Relaxed crystal structures

RbKPbO3 (C2/c), relaxed in r2SCAN:
{"group": "C2/c", "cell": {"a": 6.387, "b": 12.678, "c": 5.994, "beta": 102.36}, "sites": [["Rb", "4e", 0, 0.2498, 0.25], ["K", "4e", 0, 0.5839, 0.25], ["Pb", "4e", 0, 0.9433, 0.25], ["O", "4e", 0, 0.7829, 0.25], ["O", "8f", 0.2061, 0.0421, 0.4908]]}

Cs4PbO4 (P-1), relaxed in r2SCAN:
{"group": "P-1", "cell": {"a": 7.263, "b": 7.268, "c": 10.628, "alpha": 78.3, "beta": 108.83, "gamma": 114.36}, "sites": [["Pb", "2i", 0.6543, 0.7277, 0.2529], ["O", "2i", 0.807, 0.9628, 0.1266], ["O", "2i", 0.3515, 0.5565, 0.1457], ["O", "2i", 0.8266, 0.5393, 0.3174], ["O", "2i", 0.6645, 0.8839, 0.4009], ["Cs", "2i", 0.0034, 0.7222, 0.0587], ["Cs", "2i", 0.5358, 0.2107, 0.1255], ["Cs", "2i", 0.0993, 0.252, 0.3386], ["Cs", "2i", 0.7406, 0.2358, 0.5359]]}

Ra3PbO5 (P4/ncc), relaxed in r2SCAN:
{"group": "P4/ncc", "origin": 1, "cell": {"a": 7.714, "c": 12.788}, "sites": [["Pb", "4b", 0, 0, 0], ["Ra", "4c", 0, 0.5, 0.0029], ["Ra", "8f", 0.19, 0.19, 0.25], ["O", "4c", 0, 0.5, 0.2961], ["O", "16g", 0.1806, 0.1006, 0.8973]]}

Rb3NaPbO4 (P-1), relaxed in r2SCAN:
{"group": "P-1", "cell": {"a": 6.68, "b": 6.775, "c": 9.823, "alpha": 80.68, "beta": 108.77, "gamma": 116.15}, "sites": [["Pb", "2i", 0.648, 0.7437, 0.2624], ["O", "2i", 0.8149, 0.9927, 0.1312], ["O", "2i", 0.3364, 0.5292, 0.1314], ["O", "2i", 0.8531, 0.5701, 0.3604], ["O", "2i", 0.588, 0.8911, 0.4074], ["Rb", "2i", 0.0267, 0.7329, 0.0815], ["Rb", "2i", 0.5374, 0.2278, 0.1297], ["Rb", "2i", 0.136, 0.2857, 0.3538], ["Na", "2i", 0.7413, 0.2381, 0.5093]]}

Ra2PbO4 (Pnma), relaxed in r2SCAN:
{"group": "Pnma", "cell": {"a": 8.075, "b": 6.408, "c": 11.334}, "sites": [["Pb", "4c", 0.2057, 0.25, 0.4225], ["Ra", "4c", 0.6412, 0.25, 0.4424], ["Ra", "4c", 0.9973, 0.25, 0.7047], ["O", "4c", 0.954, 0.25, 0.4376], ["O", "4c", 0.3251, 0.25, 0.5862], ["O", "8d", 0.3098, 0.9864, 0.3492]]}
